Relaxed point defects in ZnGeN2 (Pca21)

Each is one defect in a periodic cell, named by the atoms that it adds and removes. Nearby atoms may have rearranged, and its site needn't be the most stable one. Unless it was free, the lattice is the bulk crystal's, which may come from another functional.

Te in place of one N atom (Ge32N63TeZn32, charge -1), loosely relaxed in r2SCAN:
128
Lattice="0 6.4331 -10.3697 0 6.4331 10.3697 10.8699 6.4331 0" pbc="T T T"
N 4.86 8.759 -8.491
N 7.578 10.548 -8.474
N 2.328 7.079 -8.402
N 10.429 12.17 -8.341
Zn 6.766 8.842 -7.766
Zn 9.485 10.462 -7.773
N 1.357 5.468 -5.918
N 4.16 7.273 -5.908
Te 1.266 8.899 -5.864
N 6.794 11.993 -5.91
N 9.379 13.732 -5.928
N 6.913 8.942 -5.743
N 4.275 10.397 -5.738
N 9.63 10.365 -5.746
Ge 0.543 3.969 -5.181
Zn 3.233 5.638 -5.179
Zn 6.017 7.219 -5.162
Ge 8.69 8.848 -5.188
Ge 6.031 10.484 -5.164
Zn 8.639 12.034 -5.174
Zn 0.247 6.844 -5.063
Ge 3.549 8.823 -5.088
N 0.586 4.106 -3.31
N 8.738 8.748 -3.319
N 6.039 10.554 -3.294
N 8.726 15.194 -3.308
N 3.163 5.735 -3.161
N 3.372 8.757 -3.239
N 0.552 10.589 -3.18
N 8.596 12.17 -3.16
N 5.885 13.58 -3.166
N 0.419 7.118 -3.115
N 5.895 7.134 -3.149
N 3.164 12.159 -3.146
Ge 1.391 5.625 -2.586
Zn 6.841 8.835 -2.585
Zn 1.4 8.851 -2.633
Zn 9.543 10.466 -2.617
Ge 6.827 12.079 -2.578
Ge 4.114 13.672 -2.598
Ge 9.516 13.68 -2.558
Zn 6.822 15.278 -2.585
Ge 4.134 7.213 -2.547
Zn 4.141 10.488 -2.55
Ge 1.397 12.094 -2.527
Zn 9.513 16.893 -2.529
N 9.511 7.314 -0.75
N 6.808 5.532 -0.704
N 1.371 5.561 -0.734
N 4.108 7.315 -0.691
N 1.386 11.988 -0.672
N 6.806 11.989 -0.717
N 4.116 13.771 -0.733
N 9.516 13.771 -0.698
N 3.997 3.939 -0.596
N 1.255 8.941 -0.583
N 6.686 8.94 -0.569
N 9.39 10.39 -0.602
N 6.695 15.372 -0.559
N 1.254 2.518 -0.546
N 3.979 10.369 -0.542
N 9.404 16.804 -0.526
Ge 2.22 4.066 -0.051
Ge 10.296 8.852 -0.07
Zn 4.931 5.629 0.023
Zn 7.628 7.234 -0.013
Zn 2.207 7.255 -0.016
Ge 4.912 8.845 0.022
Ge 2.193 10.448 0.012
Ge 7.613 10.465 -0.005
Zn 4.921 12.074 0.003
Zn 10.353 12.072 -0.001
Zn 2.245 13.657 -0.047
Zn 7.632 13.675 0.016
Ge 4.916 15.287 0.005
Ge 10.354 15.283 0.014
Ge 7.623 16.889 0.027
Zn 10.355 18.51 0.008
N 2.184 4.164 1.803
N 10.223 8.75 1.788
N 4.862 8.754 1.887
N 2.14 10.53 1.881
N 7.566 10.545 1.859
N 10.302 15.187 1.883
N 4.994 5.721 2.032
N 7.692 7.143 1.997
N 2.29 7.163 1.983
N 5.002 12.148 2.01
N 10.435 12.155 2.014
N 7.709 13.575 2.028
Zn 1.338 2.376 2.07
Zn 4.044 4.032 2.607
Ge 6.766 5.639 2.594
Ge 1.352 5.657 2.569
Ge 4.048 7.232 2.596
Ge 9.458 7.239 2.575
Zn 1.336 8.829 2.591
Zn 6.76 8.845 2.598
Zn 4.042 10.46 2.597
Zn 9.469 10.456 2.568
Ge 1.337 12.052 2.583
Ge 6.77 12.058 2.587
Ge 4.079 13.656 2.59
Ge 9.489 13.667 2.592
N 1.397 5.667 4.425
N 6.736 11.965 4.448
N 4.063 7.319 4.463
N 9.488 13.773 4.454
N 1.48 8.917 4.612
N 6.839 8.92 4.62
N 4.161 10.368 4.621
N 9.409 10.405 4.563
Zn 3.233 5.619 5.198
Zn 5.936 7.226 5.187
Zn 0.508 7.286 5.199
Ge 3.257 8.831 5.184
Ge 8.618 8.843 5.184
Ge 5.94 10.45 5.187
Zn 8.572 12.124 5.192
Ge 0.145 4.595 5.377
N 3.302 8.753 7.056
N 6.013 10.547 7.058
N 0.462 7.166 7.234
N 8.583 12.15 7.212
Zn 1.412 8.845 7.79
Zn 4.119 10.459 7.758
Ge 6.821 12.054 7.8
Ge 9.541 13.654 7.759

Te in place of one N atom (Ge80N159TeZn80, charge +1), relaxed in r2SCAN:
320
Lattice="-10.8699 6.4331 10.3697 -10.8699 6.4331 -10.3697 -5.435 -12.8661 10.3697" pbc="T T T"
N -11.312 5.734 -8.347
Zn -12.262 4.023 -7.771
Ge -9.536 5.597 -7.789
Ge -12.288 7.232 -7.8
N -9.518 5.431 -5.918
N -12.366 7.317 -5.926
N -9.392 2.436 -5.752
N -12.123 3.918 -5.74
N -6.686 3.922 -5.747
Ge -13.066 2.397 -5.175
Ge -7.611 2.393 -5.179
Ge -10.334 3.927 -5.178
Zn -13.142 5.593 -5.178
N -13.008 2.318 -3.306
N -7.567 2.318 -3.308
N -15.726 4.118 -3.31
N -10.284 4.094 -3.308
N -13.142 -0.704 -3.171
N -10.425 0.704 -3.158
N -13.151 5.726 -3.159
N -15.858 7.149 -3.165
Ge -14.921 -0.784 -2.621
Ge -9.479 -0.803 -2.589
Ge -12.198 0.8 -2.589
Ge -6.76 0.798 -2.591
Zn -14.911 2.415 -2.588
Zn -9.464 2.389 -2.573
Zn -12.193 4.025 -2.589
Ge -14.927 5.636 -2.587
Ge -9.473 5.601 -2.558
Ge -17.631 7.244 -2.588
Ge -12.23 7.234 -2.549
N -14.943 -0.863 -0.758
N -9.488 -0.899 -0.723
N -17.648 0.898 -0.726
N -12.21 0.891 -0.722
N -6.774 0.89 -0.725
N -14.931 5.542 -0.722
N -9.491 5.527 -0.701
N -17.645 7.329 -0.723
N -20.375 11.952 -0.742
N -12.314 -2.498 -0.589
N -15.055 2.508 -0.565
N -9.616 2.498 -0.557
N -17.77 3.931 -0.562
N -12.335 3.929 -0.566
N -6.901 3.925 -0.565
N -17.771 10.363 -0.568
N -15.059 -3.919 -0.531
Ge -16.898 -4.013 -0.071
Ge -14.092 -2.351 -0.062
Ge -11.391 -4.022 -0.003
Ge -8.675 -2.412 0.007
Zn -16.826 -0.796 -0.012
Zn -11.37 -0.797 0.001
Zn -5.948 -0.805 -0.004
Zn -14.1 0.813 -0.01
Zn -8.662 0.796 -0.005
Zn -3.244 0.799 -0.015
Ge -16.834 2.412 0.006
Ge -11.398 2.408 0.006
Ge -5.965 2.406 0.003
Ge -14.116 4.026 0.004
Ge -8.676 4.011 0.019
Zn -16.82 5.631 -0.002
Zn -11.386 5.625 0.005
Zn -19.533 7.232 0.001
Zn -14.115 7.236 0.011
Ge -16.835 8.843 0.006
Ge -19.551 10.442 -0.003
N -16.969 -4.11 1.795
N -14.131 -2.261 1.808
N -13.969 -5.818 1.946
N -11.449 -4.118 1.871
N -6.01 -4.114 1.878
N -8.731 -2.32 1.878
N -3.293 -2.318 1.878
N -16.884 2.315 1.876
N -11.45 2.317 1.875
N -6.018 2.32 1.871
N -19.599 4.109 1.878
N -14.165 4.117 1.872
N -8.733 4.111 1.884
N -16.882 8.746 1.875
N -19.602 10.516 1.868
Zn -14.968 -4.071 1.977
N -16.758 -0.712 2.016
N -11.306 -0.708 2.025
N -5.888 -0.712 2.017
N -19.471 0.706 2.02
N -14.03 0.717 2.013
N -8.592 0.715 2.011
N -3.185 0.704 2.002
N -16.746 5.72 2.017
N -11.315 5.72 2.02
N -19.459 7.129 2.017
N -14.03 7.142 2.022
Ge -12.216 -5.659 2.579
Zn -9.538 -4.028 2.6
Zn -4.108 -4.027 2.597
Zn -17.723 -2.401 2.584
Zn -12.249 -2.407 2.592
Zn -6.829 -2.41 2.597
Ge -14.984 -0.782 2.577
Ge -9.527 -0.792 2.588
Ge -4.118 -0.805 2.587
Ge -17.7 0.803 2.594
Ge -12.257 0.8 2.593
Ge -6.823 0.803 2.589
Zn -20.415 2.405 2.597
Zn -14.979 2.414 2.592
Zn -9.548 2.403 2.596
Zn -4.123 2.405 2.593
Zn -17.695 4.025 2.595
Zn -12.264 4.023 2.593
Zn -6.833 4.024 2.599
Ge -20.406 5.627 2.594
Ge -14.974 5.634 2.59
Ge -9.542 5.633 2.593
Ge -17.688 7.226 2.592
Ge -12.255 7.231 2.588
Zn -20.41 8.815 2.59
Zn -14.981 8.833 2.596
Zn -17.694 10.447 2.596
Te -14.965 -4.112 4.433
N -20.465 -0.873 4.45
N -9.487 -7.36 4.457
N -12.108 -5.609 4.459
N -6.803 -5.542 4.461
N -9.472 -0.852 4.455
N -4.122 -0.9 4.455
N -14.98 -0.785 4.464
N -17.695 0.912 4.464
N -12.25 0.888 4.463
N -6.804 0.908 4.455
N -20.394 5.528 4.459
N -9.533 5.543 4.459
N -14.961 5.551 4.456
N -23.113 7.324 4.465
N -17.67 7.318 4.459
N -20.309 -3.918 4.621
N -9.376 -3.921 4.628
N -3.97 -3.931 4.621
N -12.013 -2.459 4.628
N -6.684 -2.502 4.622
N -17.712 -2.407 4.629
N -20.28 2.506 4.62
N -14.831 2.539 4.613
N -9.41 2.503 4.619
N -22.995 3.933 4.623
N -17.556 3.941 4.62
N -12.122 3.929 4.615
N -6.71 3.937 4.622
Ge -10.335 -8.853 5.187
Zn -13.068 -7.242 5.197
Zn -7.609 -7.245 5.183
Zn -10.236 -5.672 5.203
Zn -4.918 -5.633 5.175
Ge -18.543 -4.002 5.206
Ge -7.6 -4.025 5.195
Ge -21.241 -2.398 5.189
Ge -10.241 -2.36 5.201
Ge -4.912 -2.418 5.192
Zn -13.077 -0.803 5.201
Zn -7.596 -0.782 5.192
Zn -18.633 -0.708 5.2
Zn -21.25 0.824 5.182
Zn -10.357 0.809 5.185
Zn -4.927 0.804 5.184
Zn -15.808 0.901 5.193
Ge -18.502 2.432 5.192
Ge -13.056 2.414 5.189
Ge -7.632 2.412 5.189
Ge -21.214 4.022 5.188
Ge -15.777 4.046 5.189
Ge -10.344 4.025 5.181
Zn -23.944 5.633 5.18
Zn -18.51 5.636 5.185
Zn -13.074 5.631 5.172
Zn -21.23 7.197 5.194
Zn -15.787 7.234 5.186
Zn -16.1 -6.091 5.339
Ge -12.695 -4.047 5.283
Ge -16.006 -2.089 5.295
N -10.296 4.115 7.05
N -10.287 -8.75 7.057
N -4.854 -8.75 7.057
N -18.442 -4.107 7.071
N -12.928 -4.105 7.123
N -7.564 -4.108 7.064
N -21.166 -2.308 7.059
N -10.257 -2.304 7.07
N -15.771 -2.248 7.128
N -23.883 2.324 7.058
N -18.446 2.331 7.062
N -13.008 2.321 7.06
N -7.575 2.323 7.059
N -21.156 4.116 7.056
N -15.728 4.122 7.058
N -13.143 -7.134 7.215
N -7.703 -7.133 7.199
N -10.408 -5.727 7.218
N -4.993 -5.71 7.191
N -24.015 -0.703 7.202
N -18.593 -0.688 7.215
N -13.146 -0.704 7.219
N -7.696 -0.699 7.21
N -21.296 0.719 7.2
N -15.866 0.735 7.213
N -10.424 0.712 7.206
N -18.577 5.727 7.205
N -13.147 5.715 7.189
N -15.858 7.144 7.205
N -15.885 -5.764 7.27
Zn -14.909 -4.019 7.736
Ge -12.207 7.223 7.747
Zn -9.475 -10.457 7.775
Zn -12.186 -8.843 7.781
Zn -6.764 -8.832 7.751
Ge -9.47 -7.24 7.781
Ge -12.17 -5.656 7.825
Ge -6.761 -5.627 7.777
Zn -20.361 -4.015 7.782
Zn -9.459 -4.02 7.794
Zn -23.071 -2.401 7.777
Zn -17.676 -2.39 7.828
Zn -12.152 -2.367 7.821
Zn -6.754 -2.399 7.786
Ge -20.365 -0.79 7.786
Ge -9.465 -0.783 7.791
Ge -14.912 -0.75 7.827
Ge -23.067 0.806 7.763
Ge -17.642 0.818 7.788
Ge -12.194 0.809 7.783
Zn -20.346 2.415 7.783
Zn -14.906 2.43 7.788
Zn -9.48 2.415 7.775
Zn -23.054 4.032 7.76
Zn -17.625 4.034 7.783
Zn -12.193 4.029 7.779
Ge -14.916 5.636 7.776
N -6.793 -11.987 9.61
N -9.502 -7.322 9.646
N -23.061 0.894 9.629
N -12.21 0.896 9.65
N -14.929 5.535 9.642
N -17.659 -5.538 9.675
N -12.207 -5.546 9.678
N -20.362 -0.896 9.651
N -14.922 -0.877 9.681
N -9.491 -0.892 9.654
N -17.646 0.895 9.653
N -9.62 -10.362 9.8
N -6.925 -8.909 9.771
N -20.491 -3.929 9.805
N -15.051 -3.924 9.778
N -9.617 -3.929 9.813
N -17.772 -2.501 9.826
N -12.328 -2.499 9.826
N -20.481 2.5 9.808
N -15.048 2.504 9.812
N -9.619 2.495 9.8
N -17.767 3.928 9.807
N -12.333 3.931 9.807
Zn -24.937 0.749 10.286
Ge -8.698 -8.838 10.371
Zn -11.387 -7.247 10.377
Zn -14.106 -5.63 10.369
Zn -8.667 -5.633 10.368
Ge -16.828 -4.021 10.379
Ge -11.393 -4.022 10.39
Ge -19.555 -2.414 10.383
Ge -14.113 -2.41 10.379
Ge -8.678 -2.409 10.379
Zn -22.249 -0.81 10.364
Zn -16.821 -0.799 10.38
Zn -11.379 -0.795 10.379
Zn -19.534 0.796 10.374
Zn -14.091 0.812 10.393
Ge -16.83 2.411 10.379
Ge -11.396 2.411 10.376
Ge -14.114 4.024 10.377
Zn -11.386 5.633 10.361
N -8.75 -8.749 12.24
N -16.875 -4.118 12.245
N -19.59 -2.331 12.248
N -14.167 -2.323 12.247
N -11.447 2.319 12.248
N -11.449 -4.113 12.256
N -11.329 -7.142 12.387
N -14.037 -5.724 12.386
N -22.158 -0.734 12.382
N -16.747 -0.709 12.395
N -11.311 -0.708 12.396
N -19.463 0.705 12.396
N -14.027 0.709 12.403
Ge -9.56 -7.229 12.956
Ge -12.265 -5.631 12.962
Zn -14.978 -4.029 12.968
Zn -17.688 -2.413 12.964
Zn -12.263 -2.405 12.969
Ge -20.39 -0.815 12.964
Ge -14.973 -0.802 12.965
Ge -17.687 0.8 12.965
Ge -12.253 0.799 12.969
N -17.678 -5.542 14.825
N -12.261 -5.533 14.828
N -14.962 -0.897 14.831
N -20.274 -3.938 14.988
N -14.842 -3.932 14.989
N -17.549 -2.511 14.987
Zn -13.082 -7.226 15.55
Zn -15.792 -5.63 15.548
Ge -18.493 -4.027 15.549
Ge -13.065 -4.018 15.557
Ge -15.773 -2.414 15.555
N -18.443 -4.115 17.418
N -15.859 -5.72 17.571
Ge -14.922 -7.237 18.131
Zn -14.912 -4.024 18.147

Te in place of one N atom (Ge32N63TeZn32, charge +1), loosely relaxed in HSE06:
128
Lattice="0 6.4331 -10.3697 0 6.4331 10.3697 10.8699 6.4331 0" pbc="T T T"
N 4.852 8.743 -8.503
N 7.573 10.556 -8.487
N 2.343 7.051 -8.407
N 10.436 12.183 -8.332
Zn 6.763 8.843 -7.767
Zn 9.484 10.465 -7.774
Te 1.343 8.733 -5.953
N 1.359 5.448 -5.925
N 4.187 7.271 -5.916
N 6.795 11.992 -5.925
N 9.39 13.772 -5.934
N 6.929 8.957 -5.732
N 4.282 10.388 -5.728
N 9.642 10.361 -5.734
Ge 0.555 3.957 -5.182
Zn 3.244 5.632 -5.176
Zn 6.045 7.21 -5.163
Ge 8.699 8.851 -5.18
Ge 6.043 10.496 -5.167
Zn 8.632 12.048 -5.18
Ge 3.596 8.812 -5.084
Zn 0.212 6.789 -5.037
N 0.596 4.116 -3.317
N 3.378 8.751 -3.253
N 8.743 8.75 -3.321
N 0.538 10.616 -3.26
N 6.046 10.569 -3.306
N 8.738 15.19 -3.303
N 3.159 5.746 -3.152
N 8.592 12.186 -3.158
N 5.883 13.573 -3.166
N 0.41 7.112 -3.108
N 5.889 7.131 -3.141
N 3.155 12.167 -3.144
Ge 1.395 5.628 -2.582
Zn 6.838 8.845 -2.583
Zn 1.396 8.851 -2.637
Zn 4.147 10.492 -2.55
Zn 9.545 10.476 -2.617
Ge 1.393 12.099 -2.556
Ge 6.83 12.083 -2.579
Ge 4.12 13.671 -2.602
Zn 6.82 15.281 -2.582
Ge 4.134 7.212 -2.541
Ge 9.514 13.68 -2.548
Zn 9.505 16.903 -2.538
N 9.517 7.33 -0.753
N 6.815 5.525 -0.721
N 1.37 5.555 -0.737
N 4.103 7.323 -0.694
N 1.373 11.962 -0.712
N 6.81 11.98 -0.725
N 4.117 13.774 -0.746
N 9.515 13.779 -0.699
N 3.982 3.928 -0.582
N 1.241 8.948 -0.585
N 6.676 8.952 -0.557
N 9.38 10.386 -0.594
N 1.246 2.524 -0.518
N 3.966 10.356 -0.539
N 6.684 15.382 -0.55
N 9.398 16.797 -0.527
Ge 10.281 8.861 -0.061
Zn 2.248 13.626 -0.062
Ge 2.217 4.079 -0.042
Zn 4.933 5.628 0.021
Zn 7.624 7.236 -0.012
Zn 2.201 7.252 0.001
Ge 4.907 8.843 0.021
Ge 2.187 10.447 0.007
Ge 7.609 10.468 -0.002
Zn 4.921 12.068 0.001
Zn 10.347 12.073 0.002
Zn 7.626 13.674 0.024
Ge 4.91 15.281 0.001
Ge 10.342 15.283 0.016
Ge 7.621 16.89 0.022
Zn 10.351 18.512 0.009
N 2.172 4.174 1.816
N 10.211 8.752 1.794
N 4.852 8.74 1.88
N 2.128 10.529 1.867
N 7.568 10.552 1.858
N 10.293 15.179 1.878
Zn 1.339 2.364 1.977
N 4.999 5.725 2.037
N 2.286 7.133 2.021
N 7.701 7.135 2.003
N 5.014 12.146 2.014
N 10.43 12.164 2.028
N 7.715 13.568 2.043
Zn 4.053 4.022 2.599
Ge 1.326 5.647 2.581
Ge 6.768 5.639 2.587
Ge 4.051 7.227 2.596
Ge 9.458 7.241 2.573
Zn 1.332 8.825 2.59
Zn 6.759 8.84 2.593
Zn 4.041 10.454 2.593
Zn 9.464 10.464 2.585
Ge 1.337 12.042 2.581
Ge 6.772 12.057 2.588
Ge 4.089 13.644 2.583
Ge 9.485 13.669 2.596
N 6.755 11.95 4.44
N 1.328 5.613 4.459
N 4.06 7.315 4.457
N 9.495 13.776 4.46
N 1.494 8.913 4.618
N 6.88 8.946 4.627
N 4.18 10.349 4.63
N 9.486 10.436 4.632
Zn 3.23 5.622 5.201
Zn 5.95 7.238 5.18
Zn 0.511 7.289 5.198
Ge 3.264 8.826 5.186
Ge 8.64 8.861 5.206
Ge 5.953 10.456 5.187
Zn 8.58 12.135 5.197
Ge 0.314 4.312 5.284
N 3.304 8.741 7.051
N 6.022 10.559 7.05
N 0.441 7.152 7.22
N 8.584 12.172 7.212
Zn 1.408 8.842 7.793
Zn 4.12 10.458 7.758
Ge 6.823 12.059 7.793
Ge 9.534 13.667 7.766

Te in place of one N atom (Ge32N63TeZn32, atomic moments summing to 0.6 μB), loosely relaxed in HSE06:
128
Lattice="0 6.4331 -10.3697 0 6.4331 10.3697 10.8699 6.4331 0" pbc="T T T"
N 4.85 8.743 -8.502
N 7.571 10.555 -8.486
N 2.34 7.055 -8.407
N 10.435 12.182 -8.332
Zn 6.762 8.841 -7.768
Zn 9.482 10.464 -7.774
N 1.359 5.45 -5.925
N 4.185 7.27 -5.917
Te 1.356 8.765 -5.934
N 6.794 11.991 -5.924
N 9.392 13.769 -5.932
N 6.927 8.954 -5.734
N 4.282 10.39 -5.732
N 9.64 10.36 -5.736
Ge 0.553 3.959 -5.18
Zn 3.243 5.631 -5.177
Zn 6.043 7.209 -5.163
Ge 8.698 8.851 -5.182
Ge 6.042 10.493 -5.167
Zn 8.631 12.047 -5.18
Ge 3.603 8.811 -5.083
Zn 0.216 6.794 -5.039
N 0.597 4.114 -3.315
N 8.743 8.75 -3.321
N 3.379 8.751 -3.251
N 0.539 10.614 -3.255
N 6.047 10.568 -3.305
N 8.739 15.19 -3.304
N 3.16 5.745 -3.154
N 8.593 12.184 -3.158
N 5.884 13.573 -3.166
N 0.413 7.113 -3.107
N 5.89 7.13 -3.142
N 3.158 12.165 -3.146
Ge 1.396 5.627 -2.582
Zn 1.398 8.85 -2.633
Zn 6.839 8.844 -2.583
Zn 9.546 10.475 -2.617
Ge 1.395 12.099 -2.556
Ge 6.831 12.083 -2.579
Ge 4.12 13.67 -2.603
Zn 6.822 15.28 -2.582
Ge 4.134 7.212 -2.542
Zn 4.148 10.491 -2.55
Ge 9.516 13.679 -2.55
Zn 9.507 16.902 -2.536
N 9.515 7.327 -0.753
N 6.815 5.525 -0.72
N 1.37 5.556 -0.736
N 4.104 7.323 -0.695
N 1.374 11.962 -0.711
N 6.81 11.98 -0.724
N 4.118 13.773 -0.745
N 9.514 13.778 -0.7
N 3.984 3.929 -0.583
N 1.241 8.946 -0.582
N 6.677 8.95 -0.558
N 9.38 10.386 -0.594
N 1.246 2.522 -0.518
N 3.966 10.356 -0.539
N 6.685 15.38 -0.55
N 9.398 16.797 -0.526
Ge 10.281 8.859 -0.064
Zn 2.249 13.626 -0.062
Ge 2.217 4.076 -0.044
Zn 4.933 5.628 0.02
Zn 7.623 7.235 -0.012
Zn 2.202 7.252 -0.001
Ge 4.906 8.843 0.021
Ge 2.186 10.445 0.006
Ge 7.608 10.467 -0.002
Zn 4.922 12.068 -0.001
Zn 10.348 12.073 0.002
Zn 7.627 13.673 0.022
Ge 4.909 15.281 0.001
Ge 10.342 15.282 0.016
Ge 7.619 16.889 0.022
Zn 10.351 18.511 0.009
N 2.171 4.175 1.813
N 10.21 8.752 1.793
N 4.852 8.741 1.88
N 2.128 10.529 1.867
N 7.567 10.551 1.859
N 10.291 15.179 1.879
Zn 1.336 2.364 1.979
N 4.997 5.726 2.036
N 2.284 7.137 2.018
N 7.699 7.134 2.003
N 5.012 12.146 2.012
N 10.429 12.164 2.027
N 7.713 13.567 2.042
Zn 4.05 4.023 2.598
Ge 1.329 5.648 2.579
Ge 6.766 5.638 2.587
Ge 4.05 7.227 2.595
Ge 9.458 7.241 2.573
Zn 1.33 8.826 2.59
Zn 6.757 8.84 2.593
Zn 4.04 10.454 2.593
Zn 9.464 10.464 2.583
Ge 1.338 12.042 2.581
Ge 6.77 12.056 2.587
Ge 4.087 13.644 2.582
Ge 9.483 13.669 2.596
N 6.754 11.95 4.44
N 1.331 5.618 4.457
N 4.059 7.316 4.457
N 9.494 13.774 4.46
N 1.492 8.914 4.619
N 6.878 8.943 4.627
N 4.18 10.35 4.629
N 9.483 10.436 4.628
Zn 3.23 5.622 5.2
Zn 5.947 7.236 5.181
Zn 0.51 7.29 5.199
Ge 3.264 8.828 5.187
Ge 8.64 8.859 5.204
Ge 5.952 10.454 5.187
Zn 8.58 12.133 5.197
Ge 0.305 4.33 5.29
N 3.306 8.742 7.051
N 6.023 10.557 7.051
N 0.444 7.152 7.222
N 8.586 12.169 7.213
Zn 1.41 8.842 7.794
Zn 4.122 10.459 7.759
Ge 6.824 12.058 7.794
Ge 9.535 13.667 7.766

Te in place of one N atom (Ge32N63TeZn32, charge -1), loosely relaxed in HSE06:
128
Lattice="0 6.4331 -10.3697 0 6.4331 10.3697 10.8699 6.4331 0" pbc="T T T"
N 4.854 8.747 -8.499
N 7.571 10.549 -8.478
N 2.332 7.079 -8.384
N 10.439 12.171 -8.338
Ge 1.34 5.622 -7.785
Zn 6.765 8.831 -7.763
Zn 9.491 10.457 -7.775
N 1.358 5.47 -5.926
N 4.159 7.286 -5.915
N 6.785 11.976 -5.916
N 9.38 13.711 -5.934
Te 1.203 9.071 -5.791
N 6.92 8.95 -5.731
N 4.284 10.372 -5.727
N 9.641 10.372 -5.736
Ge 0.55 3.98 -5.183
Zn 3.24 5.64 -5.183
Zn 6.018 7.213 -5.164
Ge 8.694 8.862 -5.195
Ge 6.025 10.476 -5.163
Zn 8.634 12.035 -5.172
Zn 0.295 6.907 -5.095
Ge 3.499 8.817 -5.111
N 0.597 4.116 -3.32
N 3.388 8.739 -3.26
N 8.752 8.736 -3.332
N 6.048 10.556 -3.301
N 8.73 15.175 -3.322
N 3.16 5.74 -3.156
N 0.579 10.575 -3.152
N 8.591 12.171 -3.15
N 5.88 13.564 -3.154
N 0.417 7.105 -3.116
N 5.889 7.12 -3.142
N 3.162 12.166 -3.132
Ge 1.392 5.627 -2.591
Ge 4.134 7.212 -2.555
Zn 6.849 8.829 -2.594
Zn 1.405 8.852 -2.64
Zn 4.132 10.478 -2.564
Zn 9.549 10.46 -2.618
Ge 6.828 12.072 -2.582
Ge 4.114 13.667 -2.597
Ge 9.521 13.676 -2.57
Zn 6.83 15.275 -2.593
Ge 1.396 12.082 -2.516
Zn 9.528 16.892 -2.546
N 9.514 7.319 -0.761
N 1.377 5.548 -0.747
N 6.801 5.516 -0.7
N 4.115 7.319 -0.706
N 1.402 11.983 -0.661
N 6.811 11.97 -0.729
N 4.12 13.777 -0.738
N 9.523 13.776 -0.715
N 3.985 3.924 -0.589
N 1.251 8.944 -0.565
N 6.68 8.939 -0.566
N 9.386 10.373 -0.593
N 6.686 15.377 -0.551
N 1.249 2.525 -0.534
N 3.97 10.352 -0.538
N 9.391 16.793 -0.523
Ge 10.3 8.841 -0.065
Ge 2.212 4.061 -0.045
Zn 4.922 5.623 0.03
Zn 2.209 7.25 -0.022
Zn 7.634 7.226 -0.01
Ge 4.91 8.839 0.017
Ge 2.19 10.446 0.019
Ge 7.612 10.455 -0.009
Zn 4.922 12.066 0.001
Zn 10.357 12.069 0
Zn 2.246 13.66 -0.032
Zn 7.634 13.667 0.008
Ge 4.912 15.283 0.005
Ge 10.35 15.282 0.006
Ge 7.62 16.883 0.03
Zn 10.36 18.506 0.003
N 2.179 4.171 1.792
N 10.224 8.726 1.778
N 7.554 10.547 1.842
N 4.861 8.741 1.875
N 2.139 10.538 1.881
N 10.295 15.181 1.863
N 4.998 5.728 2.043
N 7.703 7.126 2.007
N 2.302 7.158 1.971
N 5.005 12.156 2.014
N 10.445 12.167 2.016
N 7.711 13.559 2.022
Zn 1.334 2.38 2.139
Zn 4.035 4.028 2.615
Ge 6.765 5.634 2.597
Ge 1.363 5.659 2.577
Ge 4.045 7.233 2.596
Ge 9.466 7.23 2.579
Zn 1.335 8.821 2.587
Zn 6.763 8.838 2.601
Zn 9.472 10.447 2.568
Zn 4.048 10.454 2.597
Ge 6.77 12.052 2.583
Ge 4.077 13.655 2.593
Ge 9.487 13.669 2.578
N 1.45 5.666 4.388
N 6.733 11.955 4.436
N 9.467 13.824 4.413
N 4.063 7.333 4.452
N 9.391 10.333 4.528
N 1.488 8.935 4.619
N 6.833 8.906 4.634
N 4.175 10.359 4.631
Zn 3.231 5.609 5.195
Zn 5.927 7.216 5.19
Zn 0.503 7.283 5.194
Ge 3.258 8.831 5.183
Ge 8.622 8.826 5.168
Ge 5.954 10.444 5.185
Zn 8.588 12.126 5.19
Ge 0.002 4.831 5.46
N 3.317 8.743 7.047
N 6.021 10.553 7.052
N 8.559 12.161 7.24
N 0.48 7.18 7.281
Zn 1.421 8.855 7.793
Zn 4.122 10.458 7.754
Ge 6.815 12.052 7.81
Ge 9.552 13.645 7.75
